Relaxed point defects in ZnF2 (P42/mnm)

Each is one defect in a periodic cell, named by the atoms that it adds and removes. Nearby atoms may have rearranged, and its site needn't be the most stable one. Unless it was free, the lattice is the bulk crystal's, which may come from another functional.

F in place of one Zn atom (F53Zn25, charge -2, atomic moments summing to 1 μB), loosely relaxed in r2SCAN:
78
Lattice="9.4081 0 -3.1261 0 4.7041 -9.3784 4.7041 9.4081 0" pbc="T T T"
Zn 7.031 7.064 -10.981
F 10.285 8.451 -10.944
F 8.495 10.375 -10.949
Zn 11.82 11.788 -10.95
F 10.378 13.219 -10.937
F 8.247 5.675 -10.458
Zn 9.475 4.629 -9.415
Zn 4.674 4.718 -9.381
F 1.59 6.123 -9.385
F 5.972 6.237 -9.352
F 3.295 8.027 -9.385
F 7.922 8.083 -9.375
Zn 4.717 9.412 -9.368
Zn 9.4 9.431 -9.399
F 6.178 10.766 -9.376
F 10.843 10.827 -9.402
F 8.055 12.632 -9.38
F 10.85 6.13 -9.344
F 12.733 12.603 -9.323
F 5.654 3.775 -7.864
Zn 7.076 7.032 -7.865
F 3.793 5.604 -7.771
F 8.528 5.655 -7.801
Zn 2.316 7.006 -7.848
F 5.653 8.473 -7.788
F 10.34 8.494 -7.833
F 3.781 10.286 -7.793
F 8.477 10.344 -7.823
F 13.187 10.274 -7.843
Zn 11.787 11.721 -7.796
Zn 7.04 11.773 -7.823
F 1.014 3.72 -7.678
F 7.884 3.417 -6.291
Zn 4.744 4.671 -6.275
Zn 9.417 4.707 -6.266
F 6.16 6.108 -6.278
F 3.271 7.952 -6.291
F 8.005 7.966 -6.282
Zn 4.706 9.386 -6.25
Zn 9.403 9.405 -6.269
F 10.735 10.898 -6.283
F 3.35 3.222 -6.22
F 10.858 6.134 -6.227
F 6.168 10.775 -6.226
F 13.132 10.53 -5.176
Zn 2.381 2.338 -4.687
Zn 7.065 2.365 -4.669
F 10.295 3.74 -4.707
F 0.96 3.764 -4.656
F 5.622 3.776 -4.712
F 3.786 5.608 -4.708
F 8.525 5.662 -4.721
Zn 2.36 7.046 -4.698
Zn 7.083 7.035 -4.71
Zn 11.83 7.075 -4.661
F 5.647 8.424 -4.725
F 10.381 8.511 -4.718
F 8.462 10.273 -4.703
F 1.487 1.388 -3.178
F 5.934 1.581 -3.156
F 6.172 6.068 -3.178
F 3.286 7.945 -3.172
F 8.059 7.932 -3.17
F 8.426 0.977 -3.122
F 3.279 3.261 -3.103
F 7.829 3.482 -3.13
Zn 4.715 4.677 -3.141
Zn 9.405 4.7 -3.14
F 10.803 6.093 -3.126
F 12.698 7.806 -3.118
Zn 4.79 9.322 -3.092
Zn 9.443 9.382 -3.138
F 5.704 8.388 -1.699
F 3.78 0.877 -1.598
Zn 2.321 2.291 -1.552
F 5.627 3.788 -1.559
F 3.794 5.591 -1.6
Zn 7.049 7.058 -1.564

Zn in place of one F atom (F51Zn27, charge +1), relaxed in r2SCAN:
78
Lattice="9.4081 0 -3.1261 0 4.7041 -9.3784 4.7041 9.4081 0" pbc="T T T"
F 10.277 8.493 -10.956
F 10.349 13.127 -10.979
F 8.448 5.693 -10.879
Zn 7.043 7.157 -10.943
F 8.498 10.385 -10.92
Zn 11.774 11.697 -10.949
Zn 4.976 4.652 -9.387
Zn 9.425 4.699 -9.37
Zn 2.108 5.12 -9.38
F 10.847 6.12 -9.403
F 6.18 6.182 -9.384
F 3.259 8.074 -9.375
F 7.97 8.054 -9.372
Zn 4.72 9.435 -9.377
Zn 9.422 9.427 -9.356
F 6.172 10.843 -9.375
F 10.854 10.83 -9.371
F 12.67 12.715 -9.398
F 7.92 12.822 -9.378
F 0.937 3.797 -7.88
F 3.818 5.594 -7.9
Zn 2.291 7.114 -7.857
F 5.654 3.739 -7.786
F 8.49 5.653 -7.828
Zn 7.087 7.094 -7.805
Zn 11.757 7.073 -7.829
F 5.642 8.496 -7.821
F 10.331 8.482 -7.807
F 13.201 10.319 -7.823
F 3.831 10.365 -7.806
F 8.504 10.378 -7.809
Zn 7.026 11.694 -7.764
Zn 11.808 11.733 -7.806
F 3.24 3.307 -6.266
F 7.957 3.31 -6.254
Zn 4.694 4.72 -6.256
Zn 9.388 4.713 -6.266
F 6.125 6.135 -6.276
F 10.837 6.111 -6.279
F 3.251 7.983 -6.302
Zn 4.706 9.376 -6.251
F 10.837 10.837 -6.253
F 7.976 8.028 -6.245
Zn 9.419 9.43 -6.241
F 6.128 10.814 -6.211
F 13.138 10.386 -4.76
Zn 2.358 2.361 -4.663
Zn 6.992 2.408 -4.704
F 0.91 3.759 -4.69
F 5.565 3.785 -4.679
F 10.275 3.792 -4.68
F 3.76 5.647 -4.708
F 8.478 5.67 -4.702
Zn 11.722 7.038 -4.72
Zn 7.054 7.073 -4.707
F 5.614 8.46 -4.684
F 10.315 8.473 -4.686
F 8.505 10.372 -4.672
F 6.112 6.123 -3.162
Zn 9.078 0.125 -3.132
F 1.448 1.404 -3.1
F 6.165 1.404 -3.107
F 3.239 3.289 -3.071
F 7.961 3.308 -3.147
Zn 4.645 4.733 -3.125
Zn 9.368 4.754 -3.13
F 10.846 6.104 -3.137
F 3.284 7.993 -3.122
F 7.946 8.009 -3.104
F 12.623 7.99 -3.138
Zn 4.72 9.403 -3.132
Zn 9.401 9.408 -3.132
F 5.613 3.821 -1.577
F 3.796 5.685 -1.551
Zn 7.021 6.992 -1.609
F 3.824 0.895 -1.494
Zn 2.281 2.415 -1.513
F 5.645 8.502 -1.497

Zn in place of one F atom (F51Zn27, charge +3), loosely relaxed in r2SCAN:
78
Lattice="9.4081 0 -3.1261 0 4.7041 -9.3784 4.7041 9.4081 0" pbc="T T T"
F 10.409 13.207 -11.077
Zn 7.028 7.178 -10.95
F 10.344 8.463 -10.974
F 8.434 5.665 -10.925
F 8.433 10.241 -10.914
Zn 11.708 11.604 -10.909
F 12.676 12.718 -9.455
Zn 5.181 4.57 -9.406
Zn 2.375 4.804 -9.386
Zn 9.418 4.773 -9.366
F 10.858 6.207 -9.432
F 6.066 6.261 -9.396
F 3.168 7.86 -9.38
F 8.022 7.96 -9.381
Zn 4.666 9.441 -9.376
Zn 9.441 9.368 -9.366
F 6.054 10.995 -9.389
F 8.181 12.594 -9.398
F 10.755 10.901 -9.322
F 1.066 4.101 -8.077
F 3.562 5.585 -8.012
F 5.669 8.582 -7.852
F 8.397 5.616 -7.844
Zn 7.074 7.128 -7.799
F 10.415 8.5 -7.819
F 3.655 10.141 -7.784
F 8.459 10.244 -7.813
F 13.2 10.34 -7.814
Zn 7.096 11.63 -7.808
Zn 11.815 11.744 -7.796
F 5.687 3.826 -7.724
Zn 11.778 7.069 -7.719
Zn 2.494 7.338 -7.601
F 3.247 3.318 -6.367
Zn 9.318 4.72 -6.274
F 10.752 6.128 -6.269
F 5.991 6.248 -6.298
Zn 9.452 9.378 -6.251
F 6.014 10.984 -6.306
F 7.998 3.246 -6.245
Zn 4.669 4.74 -6.23
F 8.021 7.966 -6.235
Zn 4.791 9.428 -6.212
F 10.805 10.857 -6.246
F 3.455 7.956 -6.075
Zn 2.323 2.385 -4.755
F 8.448 0.957 -4.679
Zn 6.963 2.396 -4.7
F 0.926 3.832 -4.723
F 10.305 3.784 -4.691
F 5.672 3.895 -4.693
F 3.7 5.604 -4.705
F 8.385 5.621 -4.69
Zn 11.655 6.949 -4.698
Zn 7.037 7.095 -4.713
F 10.378 8.504 -4.665
F 8.419 10.324 -4.724
F 5.745 8.622 -4.623
F 3.424 3.254 -3.29
F 7.986 3.234 -3.152
Zn 9.339 9.427 -3.179
F 1.45 1.518 -3.069
F 6.054 1.454 -3.083
Zn 9.334 4.705 -3.146
Zn 4.708 4.789 -3.148
F 10.73 6.108 -3.106
F 6.004 6.288 -3.131
F 12.725 7.667 -3.111
Zn 13.555 9.34 -3.113
Zn 4.707 9.478 -3.124
F 3.381 7.946 -2.997
F 7.964 7.99 -3.045
Zn 2.459 2.65 -1.757
F 3.618 5.458 -1.557
Zn 7.067 6.924 -1.613
F 5.636 3.9 -1.55
F 3.577 0.874 -1.386
F 5.781 8.801 -1.319

Zn in place of one F atom (F51Zn27, charge -1), loosely relaxed in r2SCAN:
78
Lattice="9.4081 0 -3.1261 0 4.7041 -9.3784 4.7041 9.4081 0" pbc="T T T"
F 10.369 8.515 -10.959
Zn 6.991 7.148 -10.879
F 8.465 10.274 -10.926
Zn 11.747 11.693 -10.921
F 10.38 13.174 -10.902
F 8.016 5.517 -10.504
Zn 9.441 4.695 -9.394
Zn 4.738 4.769 -9.377
Zn 1.242 5.289 -9.392
F 10.762 6.233 -9.41
F 3.476 8.169 -9.38
Zn 9.457 9.366 -9.374
F 10.801 10.841 -9.368
F 6.165 10.953 -9.353
F 12.808 12.556 -9.362
F 8.039 12.712 -9.356
F 5.915 6.382 -9.296
F 8.026 7.987 -9.339
Zn 4.823 9.53 -9.348
Zn 2.383 7.011 -8.033
F 5.772 3.869 -7.871
F 8.461 5.607 -7.789
Zn 7.078 7.062 -7.789
F 5.789 8.62 -7.766
F 10.428 8.554 -7.785
F 13.151 10.248 -7.846
F 8.438 10.28 -7.847
F 3.815 10.36 -7.783
Zn 11.8 11.73 -7.821
F 1.192 3.9 -7.713
F 3.832 5.543 -7.716
Zn 7.118 11.767 -7.739
F 3.325 7.938 -6.37
F 8.016 3.29 -6.287
Zn 9.447 4.696 -6.27
F 10.814 6.16 -6.313
Zn 9.413 9.459 -6.261
F 10.564 11.092 -6.343
F 3.41 3.17 -6.16
Zn 4.772 4.644 -6.242
F 6.128 6.159 -6.228
F 8.064 7.958 -6.238
Zn 4.727 9.404 -6.245
F 6.141 10.877 -6.187
F 12.627 10.167 -5.232
Zn 7.014 2.436 -4.765
Zn 11.731 7.014 -4.754
Zn 2.391 7.072 -4.783
F 10.38 8.506 -4.752
F 1.008 3.83 -4.696
F 10.376 3.816 -4.7
F 3.727 5.56 -4.726
F 8.448 5.57 -4.713
Zn 7.085 7.057 -4.691
F 5.715 8.526 -4.687
Zn 2.374 2.349 -4.589
F 5.663 3.848 -4.616
F 8.468 10.286 -4.643
Zn 8.404 0.371 -3.191
F 3.419 7.806 -3.2
F 8.146 7.848 -3.16
F 6.241 1.353 -3.145
F 1.365 1.498 -3.082
F 7.964 3.267 -3.132
Zn 9.4 4.676 -3.142
Zn 4.632 4.775 -3.108
F 10.757 6.128 -3.147
F 6.11 6.179 -3.139
F 12.552 7.861 -3.142
Zn 9.468 9.341 -3.147
Zn 4.746 9.372 -3.091
F 3.309 3.251 -3.016
F 3.903 0.908 -1.659
F 5.944 8.576 -1.684
F 5.726 3.93 -1.597
Zn 7.134 7.028 -1.574
F 3.789 5.672 -1.547
Zn 2.383 2.319 -1.346

Zn in place of one F atom (F51Zn27, charge +2, atomic moments summing to 0.6 μB), relaxed in r2SCAN:
78
Lattice="9.4081 0 -3.1261 0 4.7041 -9.3784 4.7041 9.4081 0" pbc="T T T"
F 10.33 8.495 -10.962
F 10.389 13.192 -11.017
F 8.435 5.652 -10.913
Zn 7.031 7.151 -10.942
F 8.445 10.307 -10.907
Zn 11.718 11.646 -10.927
Zn 5.023 4.624 -9.394
Zn 9.416 4.732 -9.364
Zn 2.202 5.048 -9.383
F 6.109 6.226 -9.388
F 10.839 6.17 -9.426
F 3.264 7.941 -9.378
F 8.016 7.976 -9.38
Zn 4.706 9.44 -9.381
Zn 9.419 9.39 -9.354
F 6.089 10.935 -9.377
F 8.015 12.746 -9.384
F 12.71 12.68 -9.433
F 10.773 10.883 -9.341
F 1.029 3.955 -7.975
F 3.691 5.565 -7.954
F 5.694 3.804 -7.763
F 8.433 5.612 -7.829
Zn 7.082 7.101 -7.805
Zn 11.761 7.066 -7.774
F 10.383 8.504 -7.808
F 5.676 8.553 -7.837
F 3.71 10.234 -7.809
F 8.457 10.314 -7.813
F 13.184 10.309 -7.816
Zn 7.054 11.697 -7.789
Zn 11.814 11.742 -7.806
Zn 2.402 7.222 -7.724
F 3.273 3.302 -6.306
Zn 9.359 4.709 -6.26
F 10.775 6.137 -6.271
F 6.046 6.212 -6.284
F 6.051 10.926 -6.261
F 10.805 10.868 -6.253
F 8.004 3.251 -6.247
Zn 4.697 4.732 -6.244
F 3.36 7.958 -6.19
F 8.019 7.98 -6.245
Zn 4.74 9.414 -6.248
Zn 9.426 9.418 -6.247
Zn 2.343 2.376 -4.713
Zn 6.985 2.39 -4.702
F 0.937 3.813 -4.703
F 10.309 3.801 -4.674
F 5.641 3.852 -4.681
F 3.722 5.617 -4.711
F 8.41 5.618 -4.694
Zn 11.687 6.99 -4.707
Zn 7.052 7.086 -4.708
F 10.368 8.508 -4.687
F 5.698 8.561 -4.67
F 8.446 10.338 -4.694
F 13.143 10.347 -4.721
F 3.343 3.267 -3.18
Zn 9.38 9.413 -3.161
F 6.093 1.443 -3.097
F 1.436 1.468 -3.08
F 7.989 3.238 -3.143
Zn 9.331 4.718 -3.129
Zn 4.683 4.766 -3.135
F 10.748 6.122 -3.125
F 6.045 6.231 -3.141
F 12.678 7.807 -3.12
F 3.353 7.945 -3.064
F 7.982 7.981 -3.083
Zn 4.721 9.424 -3.134
Zn 13.686 9.407 -3.128
Zn 2.378 2.535 -1.646
F 5.647 3.873 -1.567
F 3.691 5.556 -1.551
Zn 7.04 6.984 -1.6
F 3.691 0.862 -1.448
F 5.743 8.651 -1.403
